Relaxed structures from a DFT study of interstitial F at the coincidence interface of B20 CoSi(001) with O-terminated α-quartz SiO2(0001)

They can include metastable forms and reference structures, such as a clean host or a free molecule. Learned potentials proposed many of the starting structures, and made any amorphous part.

A slab (Co81O84Si116, net moment 18.9 μB), relaxed in r2SCAN with the first 53 atoms held:
281
Lattice="8.7644 0 0 -4.3822 17.5288 0 0 0 35.24" pbc="T T F"
Si 1.779 1.91 15.223
Si 1.935 6.838 15.227
Si 5.923 9.866 15.174
Si 1.665 12.05 15.224
Si -2.712 14.77 15.237
Si 5.79 0.029 15.268
Si 5.902 5.007 15.296
O 5.599 11.293 15.894
O 2.257 5.487 15.989
O 2.32 0.68 16.086
O -2.026 13.551 16.119
O 5.605 1.396 16.151
O 0.958 2.953 16.174
O -3.425 15.816 16.23
O 1.158 16.252 16.186
O 5.63 6.295 16.271
O 6.083 8.739 16.335
O 1.351 13.187 16.349
O 1.503 8 16.36
O 1.635 10.843 16.373
O 6.093 3.86 16.478
Si -2.283 12.115 17.011
Si 5.41 2.585 17.376
Si 5.689 7.503 17.513
Co 2.191 9.478 17.699
Si 1.246 11.928 17.727
Si 1.324 3.064 17.773
Si 1.353 16.142 17.834
Si -3.097 16.15 17.826
Co 2.169 0.791 17.932
Co 6.529 5.221 17.875
Co 2.159 5.287 17.875
Si 1.224 7.343 17.906
Co -2.199 9.685 18.043
Co 2.145 14.01 18.05
Co 6.538 0.801 18.093
Co -2.212 14.024 18.121
Si -0.047 0.686 18.599
Si -0.047 5.081 18.567
Si -0.059 9.455 18.641
Si 4.325 13.792 18.649
Co 3.506 2.916 18.703
Si 4.292 5.077 18.677
Si 4.324 9.534 18.676
Co -0.844 11.763 18.687
Si 4.316 0.619 18.761
Co 7.871 2.94 18.836
Co -0.959 7.318 18.767
Co 3.523 7.393 18.766
Si -0.055 13.936 18.759
Co 3.342 11.687 18.855
Co -0.933 16.084 18.909
Co 3.48 16.097 18.883
O 3.844 3.492 6.537
O -0.767 5.774 6.507
O 3.691 8.13 6.61
O -0.458 11.113 6.559
O -0.417 16.081 6.576
O 7.137 1.27 6.731
O 3.518 12.853 6.784
O 1.086 4.453 7.746
O 6.392 2.265 7.754
O 1.147 9.536 7.785
O 1.082 14.441 7.927
O 2.403 15.055 7.935
O 2.386 5.029 8.039
Si -0.185 5.534 7.993
Si 3.529 3.785 8.1
Si 3.53 8.801 8.071
O 2.454 10.098 8.083
Si -0.077 10.658 8.059
Si 3.465 13.759 8.115
Si -0.101 15.624 8.088
Si 7.646 1.365 8.268
O 4.851 14.474 8.537
O 0.295 2.004 8.617
O 4.863 9.47 8.679
O 0.429 6.814 8.758
O -1.316 9.95 8.806
O -1.337 14.918 8.844
O 2.891 2.532 8.91
O 4.756 4.417 8.937
O 7.413 4.909 8.924
O 0.467 11.814 9.043
O 0.447 16.805 9.047
O 3.003 7.64 9.07
O 7.36 0.18 9.311
O 2.984 12.824 9.345
Si -2.714 14.599 9.605
Si 1.507 2.201 9.672
Si 6.141 9.565 9.651
Si 6.114 4.527 9.796
Si 1.615 7.201 9.771
Si 1.657 12.228 10.037
Si 1.664 17.111 10.049
O 6.433 8.153 10.387
O -2.513 13.223 10.434
O 1.641 0.842 10.512
O 6.43 3.108 10.526
O 1.104 8.463 10.644
O 1.174 3.413 10.688
O -3.088 15.756 10.668
O 1.901 5.979 10.788
O 5.812 10.656 10.807
O 2.123 15.774 10.827
O 2.118 10.939 10.899
O 5.868 5.642 10.95
O 5.531 0.691 11.114
O 1.068 13.343 11.061
Si -2.837 12.091 11.52
Si -2.985 17.126 11.495
Si 1.472 4.679 11.627
Si 6.084 7.116 11.562
Si 1.506 9.652 11.634
Si 5.978 2.116 11.724
Si 1.543 14.669 11.844
O 4.731 7.599 12.31
O 4.551 12.433 12.309
O 0.101 4.942 12.448
O 0.127 10.051 12.37
O 4.406 17.284 12.362
O 4.729 2.751 12.512
O -1.696 17.087 12.467
O -1.658 12.011 12.644
O 0.27 15.276 12.615
O 7.234 1.898 12.725
O 2.69 4.418 12.652
O -1.487 7.053 12.671
O 2.617 9.188 12.704
O 2.716 14.29 12.896
Si 8.179 0.797 13.449
Si 3.838 8.403 13.372
Si -0.638 11.012 13.387
Si -0.651 16.328 13.415
Si 3.778 3.597 13.491
Si -0.539 6.01 13.468
Si 3.831 13.284 13.467
O 0.698 1.522 14.087
O 0.285 17.456 14.11
O 0.655 6.791 14.222
O 4.75 9.492 14.163
O 0.442 11.906 14.204
O 4.721 4.651 14.302
O 4.94 14.138 14.267
O -1.427 10.051 14.433
O 3.054 2.633 14.54
O 3.242 7.378 14.456
O 3.068 12.245 14.478
O -1.494 15.451 14.474
O 7.267 0.054 14.585
O 7.304 5.21 14.552
Co 1.253 2.034 20.025
Si 6.476 4.248 20.01
Si 2.145 4.279 20.019
Co 5.617 6.394 20.034
Si 2.134 8.647 20.029
Co 1.222 10.748 19.995
Co 5.622 2.051 20.088
Co 1.257 6.41 20.053
Si 6.479 8.625 20.067
Co 5.627 10.806 20.117
Si -2.285 12.991 20.097
Si 2.11 13.035 20.114
Co -3.164 15.184 20.118
Si -2.277 17.416 20.117
Si 2.131 17.414 20.126
Co 1.242 15.19 20.17
Si 3.477 2.074 20.887
Si 7.875 2.073 20.903
Si -0.892 6.434 20.857
Si 3.485 6.444 20.876
Si -0.912 10.83 20.862
Si 3.489 10.82 20.907
Si 3.493 15.205 20.945
Co 0.022 4.19 20.963
Co 4.371 4.193 20.951
Co 0.008 8.587 20.971
Co 4.381 8.578 20.977
Co 0.008 12.944 21.001
Co 4.361 12.948 21.034
Si -0.912 15.204 20.967
Co 0.009 17.352 21.042
Co 4.379 17.359 21.032
Co 2.177 5.117 22.227
Co 6.557 5.113 22.186
Co -2.206 9.499 22.226
Co 2.179 9.524 22.217
Co 2.168 0.761 22.26
Co 6.568 0.761 22.265
Si 1.308 2.886 22.3
Si 5.666 2.89 22.297
Si 1.305 7.248 22.272
Si 5.686 7.246 22.273
Si 1.286 11.627 22.309
Si 5.712 11.647 22.327
Co -2.205 13.878 22.269
Co 2.195 13.876 22.283
Si -3.082 16.025 22.335
Si 1.298 16.032 22.369
Si -0.076 5.084 23.083
Si 4.309 5.068 23.093
Co -0.945 7.311 23.119
Co 3.436 7.303 23.135
Si 4.319 9.443 23.116
Si -0.089 9.46 23.109
Si -0.069 13.835 23.138
Si -0.08 0.698 23.165
Si 4.28 0.69 23.177
Co 3.439 2.927 23.186
Co 7.79 2.952 23.151
Co -0.93 11.681 23.194
Co 3.427 11.697 23.187
Si 4.332 13.837 23.161
Co -0.955 16.102 23.19
Co 3.419 16.083 23.189
Co 1.247 2.013 24.449
Co 5.604 2.007 24.422
Co 1.241 6.381 24.416
Co 5.619 6.379 24.415
Co 1.28 10.717 24.414
Co 5.614 10.765 24.447
Si 2.122 4.255 24.488
Si 6.501 4.261 24.521
Si 2.15 8.601 24.493
Si 6.522 8.624 24.492
Co 1.285 15.136 24.48
Co -3.136 15.161 24.465
Si 2.118 12.937 24.576
Si -2.232 13.001 24.571
Si -2.287 17.367 24.604
Si 2.11 17.396 24.613
Si -0.932 15.142 25.213
Si 7.859 2.117 25.297
Co -0.018 4.256 25.335
Si -0.889 6.469 25.283
Si 3.504 6.451 25.307
Co 0.014 8.577 25.294
Co 4.389 8.565 25.317
Co -0.032 13.017 25.347
Si 3.481 2.074 25.361
Co 4.368 4.222 25.36
Si 3.475 10.806 25.361
Si -0.772 10.858 25.433
Co 4.415 12.917 25.384
Si 3.556 15.172 25.363
Co 4.299 17.391 25.37
Co -0.016 17.34 25.497
Co 2.143 5.177 26.59
Co 6.543 5.199 26.609
Co 2.21 9.418 26.608
Co -2.193 9.532 26.567
Co 2.246 13.795 26.627
Co 2.158 0.733 26.701
Co 6.488 1.044 26.679
Si 1.273 2.847 26.656
Co -2.196 13.921 26.782
Co 2.225 16.314 26.82
Si 1.27 7.305 26.883
Si 5.657 7.319 26.889
Si 5.724 11.617 26.919
Si 5.639 3.11 27.028
Co 1.079 11.443 26.981
Co 0.246 15.097 27.103
Co -0.925 7.398 27.415
Co -3.928 15.992 27.395
Si -1.631 16.228 27.4
Si -0.124 0.806 27.453
Si 4.357 0.957 27.519
Co 7.946 3.047 27.521
Co 3.367 3.059 27.51
Si 4.308 5.184 27.523
Si -0.082 5.261 27.526
Co 3.483 7.334 27.459
Si -0.067 9.515 27.468
Si 4.37 9.468 27.503
Co 3.479 11.626 27.493
Si -0.384 12.96 27.646
Si 4.428 13.657 27.619
Si 2.647 15.094 28.633
Si 1.524 3.953 28.734
Si 1.874 12.81 28.703

A slab (Co81FO84Si116, net moment 18.5 μB), relaxed in r2SCAN with the first 53 atoms held:
282
Lattice="8.7644 0 0 -4.3822 17.5288 0 0 0 35.24" pbc="T T F"
Si 1.779 1.91 15.223
Si 1.935 6.838 15.227
Si 5.923 9.866 15.174
Si 1.665 12.05 15.224
Si -2.712 14.77 15.237
Si 5.79 0.029 15.268
Si 5.902 5.007 15.296
O 5.599 11.293 15.894
O 2.257 5.487 15.989
O 2.32 0.68 16.086
O -2.026 13.551 16.119
O 5.605 1.396 16.151
O 0.958 2.953 16.174
O -3.425 15.816 16.23
O 1.158 16.252 16.186
O 5.63 6.295 16.271
O 6.083 8.739 16.335
O 1.351 13.187 16.349
O 1.503 8 16.36
O 1.635 10.843 16.373
O 6.093 3.86 16.478
Si -2.283 12.115 17.011
Si 5.41 2.585 17.376
Si 5.689 7.503 17.513
Co 2.191 9.478 17.699
Si 1.246 11.928 17.727
Si 1.324 3.064 17.773
Si 1.353 16.142 17.834
Si -3.097 16.15 17.826
Co 2.169 0.791 17.932
Co 6.529 5.221 17.875
Co 2.159 5.287 17.875
Si 1.224 7.343 17.906
Co -2.199 9.685 18.043
Co 2.145 14.01 18.05
Co 6.538 0.801 18.093
Co -2.212 14.024 18.121
Si -0.047 0.686 18.599
Si -0.047 5.081 18.567
Si -0.059 9.455 18.641
Si 4.325 13.792 18.649
Co 3.506 2.916 18.703
Si 4.292 5.077 18.677
Si 4.324 9.534 18.676
Co -0.844 11.763 18.687
Si 4.316 0.619 18.761
Co 7.871 2.94 18.836
Co -0.959 7.318 18.767
Co 3.523 7.393 18.766
Si -0.055 13.936 18.759
Co 3.342 11.687 18.855
Co -0.933 16.084 18.909
Co 3.48 16.097 18.883
O 3.846 3.493 6.537
O -0.76 5.772 6.505
O 3.69 8.127 6.61
O -0.446 11.115 6.557
O -0.417 16.081 6.576
O 7.138 1.268 6.732
O 3.518 12.858 6.779
O 6.395 2.264 7.754
O 1.088 4.45 7.751
O 1.149 9.533 7.788
O 1.084 14.443 7.927
O 2.405 15.057 7.938
O 2.387 5.029 8.036
Si -0.183 5.534 7.994
Si 3.531 3.786 8.101
Si 3.531 8.799 8.071
O 2.455 10.096 8.081
Si -0.074 10.659 8.058
Si 3.467 13.76 8.114
Si -0.1 15.626 8.088
Si 7.649 1.364 8.268
O 4.853 14.473 8.534
O 0.299 2.001 8.615
O 4.866 9.468 8.677
O 0.43 6.814 8.758
O -1.314 9.951 8.803
O -1.335 14.92 8.845
O 2.893 2.534 8.912
O 4.758 4.42 8.936
O 7.415 4.909 8.924
O 0.468 11.816 9.042
O 0.448 16.808 9.046
O 3.003 7.641 9.073
O 7.362 0.18 9.312
O 2.985 12.824 9.344
Si 6.143 9.567 9.649
Si -2.714 14.601 9.604
Si 1.508 2.203 9.672
Si 6.116 4.528 9.796
Si 1.615 7.201 9.772
Si 1.659 12.228 10.036
Si 1.665 17.112 10.05
O 6.436 8.157 10.389
O -2.511 13.228 10.437
O 1.643 0.846 10.516
O 6.43 3.11 10.527
O 1.104 8.462 10.646
O 1.171 3.415 10.686
O -3.092 15.761 10.662
O 1.902 5.979 10.788
O 5.812 10.66 10.802
O 2.122 15.775 10.827
O 5.87 5.644 10.949
O 2.119 10.938 10.897
O 5.531 0.692 11.114
O 1.071 13.342 11.062
Si -2.837 12.093 11.519
Si -2.985 17.128 11.494
Si 1.472 4.679 11.627
Si 6.085 7.118 11.562
Si 1.506 9.652 11.634
Si 5.979 2.117 11.724
Si 1.544 14.669 11.845
O 4.731 7.601 12.309
O 4.551 12.433 12.308
O 0.101 4.944 12.448
O 0.128 10.053 12.369
O 4.406 17.285 12.362
O 4.73 2.751 12.513
O -1.696 17.084 12.466
O -1.659 12.01 12.644
O 0.27 15.275 12.615
O 7.235 1.899 12.725
O 2.69 4.417 12.651
O -1.487 7.055 12.671
O 2.616 9.188 12.704
O 2.717 14.292 12.896
Si 8.18 0.798 13.449
Si 3.838 8.403 13.372
Si -0.638 11.013 13.387
Si -0.651 16.327 13.415
Si 3.778 3.597 13.491
Si -0.539 6.011 13.468
Si 3.831 13.284 13.467
O 0.699 1.522 14.086
O 0.284 17.456 14.109
O 0.655 6.791 14.223
O 4.75 9.493 14.163
O 0.442 11.906 14.205
O 4.721 4.652 14.303
O 4.941 14.138 14.267
O -1.428 10.051 14.433
O 3.053 2.633 14.54
O 3.241 7.378 14.456
O 3.068 12.245 14.477
O -1.493 15.451 14.476
O 7.267 0.054 14.585
O 7.304 5.21 14.551
Co 1.252 2.033 20.023
Si 6.477 4.249 20.007
Si 2.147 4.278 20.017
Co 5.62 6.396 20.032
Si 2.137 8.649 20.031
Co 1.224 10.749 19.997
Co 5.622 2.05 20.084
Co 1.258 6.408 20.053
Si 6.482 8.627 20.069
Co 5.623 10.805 20.121
Si -2.288 12.989 20.098
Si 2.109 13.035 20.116
Co -3.168 15.18 20.12
Si -2.279 17.413 20.115
Si 2.131 17.414 20.125
Co 1.239 15.19 20.17
Si 3.478 2.075 20.883
Si 7.875 2.071 20.9
Co 4.375 4.196 20.946
Si -0.89 6.439 20.856
Si 3.491 6.447 20.876
Si -0.912 10.83 20.863
Si 3.485 10.823 20.918
Si 3.488 15.204 20.947
Co 0.023 4.189 20.962
Co 0.009 8.588 20.971
Co 4.384 8.582 20.98
Co 0.009 12.944 21.002
Co 4.358 12.949 21.038
Si -0.917 15.203 20.968
Co 0.009 17.352 21.042
Co 4.376 17.357 21.031
Co 2.165 0.761 22.25
Co 2.185 5.112 22.216
Co 6.566 5.115 22.178
Co -2.207 9.503 22.23
Co 2.176 9.52 22.224
Co 6.571 0.762 22.267
Si 1.311 2.885 22.298
Si 5.67 2.895 22.288
Si 1.312 7.247 22.265
Si 5.693 7.248 22.276
Si 1.289 11.63 22.323
Si 5.699 11.644 22.335
Co -2.22 13.878 22.271
Co 2.191 13.881 22.283
Si -3.094 16.021 22.341
Si 1.296 16.032 22.37
Co 7.789 2.953 23.145
Si -0.073 5.082 23.079
Si 4.318 5.071 23.095
Co -0.938 7.315 23.117
Co 3.45 7.301 23.132
Si 4.322 9.447 23.124
Si -0.085 9.463 23.11
Si -0.076 13.847 23.131
Si -0.072 0.698 23.161
Si 4.273 0.695 23.173
Co 3.446 2.929 23.166
Co -0.929 11.681 23.187
Co 3.413 11.701 23.204
Si 4.322 13.831 23.177
Co -0.972 16.11 23.181
Co 3.422 16.077 23.202
Co 5.606 2.016 24.408
Co 1.253 6.365 24.394
Co 5.644 6.382 24.412
Co 1.242 2.026 24.451
Si 2.131 4.233 24.482
Si 6.521 4.27 24.539
Si 2.156 8.585 24.459
Si 6.528 8.618 24.502
Co 1.282 10.71 24.451
Co 5.625 10.759 24.459
Co 1.298 15.134 24.471
Co -3.154 15.159 24.488
Si -2.245 13.005 24.567
Si 2.137 12.963 24.642
Si -2.289 17.386 24.613
Si 2.102 17.392 24.598
Si -0.931 15.162 25.2
Si 3.478 2.087 25.349
Si 7.874 2.107 25.282
Co 4.398 4.224 25.342
Co -0.009 4.256 25.32
Si 3.541 6.44 25.318
Si -0.883 6.475 25.291
Co 0.017 8.577 25.308
Co -0.04 13.048 25.317
Co 4.401 8.556 25.35
Si 3.504 10.812 25.38
Si -0.801 10.881 25.403
Co 4.403 12.938 25.409
Si 3.528 15.127 25.406
Co 4.303 17.391 25.354
Co -0.033 17.358 25.458
Co 2.179 5.124 26.543
Co 6.466 1.006 26.637
Co 6.595 5.237 26.642
Co 2.205 9.399 26.573
Co -2.175 9.533 26.583
Co 2.14 0.805 26.701
Si 1.284 7.152 26.652
Co 2.17 13.738 26.835
Co -2.2 13.933 26.771
Co 2.204 16.288 26.79
Si 1.261 2.978 26.865
Co 1.115 11.498 26.885
Si 5.76 11.633 26.934
Si 5.633 3.119 27.049
Si 5.682 7.318 26.951
Co 0.219 15.17 27.088
Co -3.907 16.047 27.323
Si -0.119 0.87 27.417
Co 7.846 3.031 27.365
Si -1.628 16.301 27.38
Si 4.362 0.912 27.505
Co 3.434 3.031 27.483
Si 4.289 5.187 27.538
Co -0.805 7.424 27.527
Co 3.43 7.36 27.5
Si 4.412 9.467 27.518
Si -0.085 9.6 27.458
Co 3.535 11.584 27.51
Si -0.272 13.054 27.602
Si 4.444 13.658 27.635
Si -0.028 5.148 27.672
Si 2.895 15.226 28.606
Si 2.02 10.51 28.717
Si 1.604 8.174 28.82
F 0.289 5.082 29.267

A slab (Co81FO84Si116, net moment 17.8 μB), relaxed in r2SCAN with the first 53 atoms held:
282
Lattice="8.7644 0 0 -4.3822 17.5288 0 0 0 35.24" pbc="T T F"
Si 1.779 1.91 15.223
Si 1.935 6.838 15.227
Si 5.923 9.866 15.174
Si 1.665 12.05 15.224
Si -2.712 14.77 15.237
Si 5.79 0.029 15.268
Si 5.902 5.007 15.296
O 5.599 11.293 15.894
O 2.257 5.487 15.989
O 2.32 0.68 16.086
O -2.026 13.551 16.119
O 5.605 1.396 16.151
O 0.958 2.953 16.174
O -3.425 15.816 16.23
O 1.158 16.252 16.186
O 5.63 6.295 16.271
O 6.083 8.739 16.335
O 1.351 13.187 16.349
O 1.503 8 16.36
O 1.635 10.843 16.373
O 6.093 3.86 16.478
Si -2.283 12.115 17.011
Si 5.41 2.585 17.376
Si 5.689 7.503 17.513
Co 2.191 9.478 17.699
Si 1.246 11.928 17.727
Si 1.324 3.064 17.773
Si 1.353 16.142 17.834
Si -3.097 16.15 17.826
Co 2.169 0.791 17.932
Co 6.529 5.221 17.875
Co 2.159 5.287 17.875
Si 1.224 7.343 17.906
Co -2.199 9.685 18.043
Co 2.145 14.01 18.05
Co 6.538 0.801 18.093
Co -2.212 14.024 18.121
Si -0.047 0.686 18.599
Si -0.047 5.081 18.567
Si -0.059 9.455 18.641
Si 4.325 13.792 18.649
Co 3.506 2.916 18.703
Si 4.292 5.077 18.677
Si 4.324 9.534 18.676
Co -0.844 11.763 18.687
Si 4.316 0.619 18.761
Co 7.871 2.94 18.836
Co -0.959 7.318 18.767
Co 3.523 7.393 18.766
Si -0.055 13.936 18.759
Co 3.342 11.687 18.855
Co -0.933 16.084 18.909
Co 3.48 16.097 18.883
O 3.843 3.497 6.538
O -0.751 5.772 6.501
O 3.693 8.123 6.611
O -0.453 11.122 6.562
O -0.388 16.166 6.602
O 7.133 1.282 6.726
O 3.474 12.948 6.713
O 6.389 2.271 7.753
O 1.081 4.446 7.759
O 1.144 9.529 7.777
O 2.361 15.033 7.898
O 2.381 5.027 8.037
Si -0.188 5.533 7.995
O 1.044 14.422 8.013
Si 3.527 3.784 8.101
Si 3.527 8.792 8.072
O 2.45 10.088 8.082
Si -0.078 10.652 8.059
Si 3.446 13.762 8.105
Si -0.113 15.64 8.098
Si 7.64 1.365 8.264
O 4.834 14.461 8.538
O 0.29 1.997 8.62
O 4.857 9.468 8.681
O 0.424 6.812 8.761
O -1.323 9.941 8.793
O -1.356 14.918 8.828
O 2.886 2.531 8.909
O 4.751 4.417 8.94
O 7.408 4.909 8.922
O 3.001 7.632 9.072
O 0.462 11.797 9.056
O 0.421 16.82 9.068
O 7.346 0.175 9.3
O 2.98 12.819 9.334
Si 6.138 9.563 9.648
Si -2.726 14.599 9.6
Si 1.503 2.201 9.672
Si 6.111 4.527 9.797
Si 1.611 7.2 9.773
Si 1.659 12.224 10.036
Si 1.655 17.114 10.054
O 6.431 8.152 10.387
O -2.516 13.228 10.436
O 1.642 0.846 10.517
O 6.428 3.108 10.527
O 1.104 8.466 10.642
O 1.169 3.415 10.685
O -3.101 15.761 10.657
O 1.896 5.98 10.792
O 5.816 10.658 10.801
O 2.118 15.769 10.816
O 2.128 10.938 10.9
O 5.867 5.641 10.952
O 5.539 0.69 11.129
O 1.072 13.335 11.066
Si -2.837 12.092 11.518
Si -2.988 17.125 11.492
Si 1.47 4.677 11.628
Si 6.084 7.115 11.562
Si 1.509 9.653 11.633
Si 5.982 2.119 11.73
Si 1.545 14.666 11.841
O 4.732 7.598 12.313
O 4.552 12.43 12.31
O 0.131 10.054 12.368
O 4.403 17.285 12.361
O 4.732 2.753 12.516
O 0.1 4.939 12.452
O -1.699 17.076 12.464
O -1.657 12.01 12.642
O 0.274 15.276 12.614
O 7.24 1.906 12.729
O 2.689 4.415 12.65
O -1.484 7.053 12.669
O 2.616 9.184 12.704
O 2.721 14.294 12.89
Si 8.18 0.799 13.449
Si 3.839 8.402 13.373
Si -0.637 11.013 13.386
Si -0.65 16.325 13.414
Si 3.778 3.598 13.492
Si -0.538 6.01 13.469
Si 3.832 13.284 13.465
O 0.701 1.52 14.086
O 0.284 17.454 14.11
O 0.656 6.791 14.222
O 4.749 9.493 14.164
O 0.441 11.906 14.206
O 4.72 4.654 14.304
O 4.941 14.138 14.267
O -1.428 10.051 14.431
O 3.054 2.634 14.542
O 3.242 7.378 14.458
O 3.067 12.247 14.476
O -1.492 15.449 14.476
O 7.266 0.056 14.584
O 7.304 5.21 14.552
Co 1.255 2.036 20.02
Si 6.477 4.25 20.008
Si 2.149 4.277 20.017
Co 5.619 6.395 20.036
Si 2.136 8.649 20.032
Co 1.22 10.75 19.997
Co 5.623 2.053 20.082
Co 1.253 6.404 20.058
Si 6.48 8.627 20.071
Co 5.623 10.804 20.121
Si -2.29 12.988 20.097
Si 2.106 13.034 20.116
Co -3.169 15.18 20.119
Si -2.278 17.415 20.115
Si 2.132 17.414 20.123
Co 1.237 15.188 20.168
Si 3.478 2.074 20.883
Si 7.88 2.071 20.898
Co 4.375 4.195 20.948
Si -0.893 6.441 20.862
Si 3.492 6.448 20.879
Si -0.916 10.831 20.866
Si 3.485 10.823 20.916
Si 3.487 15.203 20.944
Co 0.026 4.19 20.969
Co 0.008 8.585 20.972
Co 4.383 8.581 20.981
Co 0.005 12.945 21.003
Co 4.358 12.947 21.035
Si -0.918 15.203 20.967
Co 0.013 17.355 21.035
Co 4.377 17.356 21.026
Co 2.166 0.758 22.249
Co 2.18 5.115 22.218
Co 6.569 5.114 22.184
Co -2.212 9.499 22.233
Co 2.176 9.522 22.218
Co 6.578 0.765 22.26
Si 1.313 2.88 22.302
Si 5.672 2.893 22.286
Si 1.31 7.249 22.274
Si 5.693 7.249 22.283
Si 1.285 11.634 22.319
Si 5.697 11.642 22.341
Co -2.225 13.876 22.268
Co 2.186 13.883 22.28
Si -3.094 16.022 22.338
Si 1.291 16.032 22.365
Co 7.798 2.954 23.148
Si -0.07 5.085 23.09
Si 4.315 5.065 23.097
Co -0.941 7.314 23.134
Co 3.451 7.299 23.137
Si 4.326 9.449 23.127
Si -0.093 9.471 23.107
Si -0.093 13.847 23.142
Si -0.063 0.694 23.158
Si 4.277 0.695 23.16
Co 3.441 2.929 23.171
Co -0.938 11.685 23.19
Co 3.412 11.704 23.194
Si 4.318 13.829 23.169
Co -0.973 16.1 23.172
Co 3.42 16.073 23.193
Co 5.616 2.019 24.402
Co 1.253 6.374 24.412
Co 5.638 6.371 24.418
Si 2.154 8.605 24.444
Co 1.275 10.726 24.429
Co 1.251 2.013 24.461
Si 2.129 4.228 24.501
Si 6.515 4.258 24.529
Si 6.524 8.619 24.52
Co 5.634 10.758 24.476
Co 1.277 15.13 24.462
Co -3.165 15.155 24.482
Si -2.244 13.005 24.579
Si 2.128 12.968 24.64
Si -2.28 17.376 24.615
Si 2.122 17.393 24.576
Si -0.97 15.205 25.234
Si 3.476 2.043 25.349
Si 7.887 2.102 25.29
Co 0.001 4.233 25.334
Co 4.381 4.206 25.344
Si 3.529 6.43 25.317
Si -0.869 6.454 25.315
Co 4.398 8.542 25.347
Co -0.003 8.603 25.297
Co -0.05 13.056 25.337
Co 4.314 17.378 25.343
Si 3.512 10.827 25.361
Si -0.799 10.872 25.441
Co 4.397 12.949 25.4
Si 3.507 15.121 25.396
Co 0.003 17.359 25.378
Co 2.234 9.441 26.548
Co 6.498 0.991 26.619
Co 2.18 5.142 26.586
Co 6.563 5.192 26.62
Si 1.314 7.332 26.616
Co -2.179 9.516 26.624
Co 2.152 0.713 26.732
Co 2.112 13.754 26.846
Co -2.22 13.934 26.783
Co 2.163 16.283 26.775
Si 1.275 2.918 26.878
Si 5.668 7.289 26.948
Co 1.108 11.502 26.864
Si 5.723 11.62 26.944
Si 5.636 3.056 27.017
Co 0.139 15.259 27.093
Co -3.929 15.994 27.273
Si -0.095 0.814 27.428
Si 4.368 0.791 27.45
Co 7.855 2.99 27.436
Co 3.447 2.972 27.477
Si 4.307 5.143 27.529
Co -0.829 7.347 27.495
Co 3.416 7.295 27.492
Si 4.364 9.436 27.526
Si -0.048 9.501 27.532
Co 3.467 11.574 27.497
Si -0.065 5.073 27.584
Si -0.25 13.119 27.622
Si 4.411 13.642 27.625
Si -1.725 16.224 27.9
Si 2.903 15.261 28.593
Si 1.563 6.377 28.744
Si 1.958 10.382 28.741
F -1.741 16.281 29.512
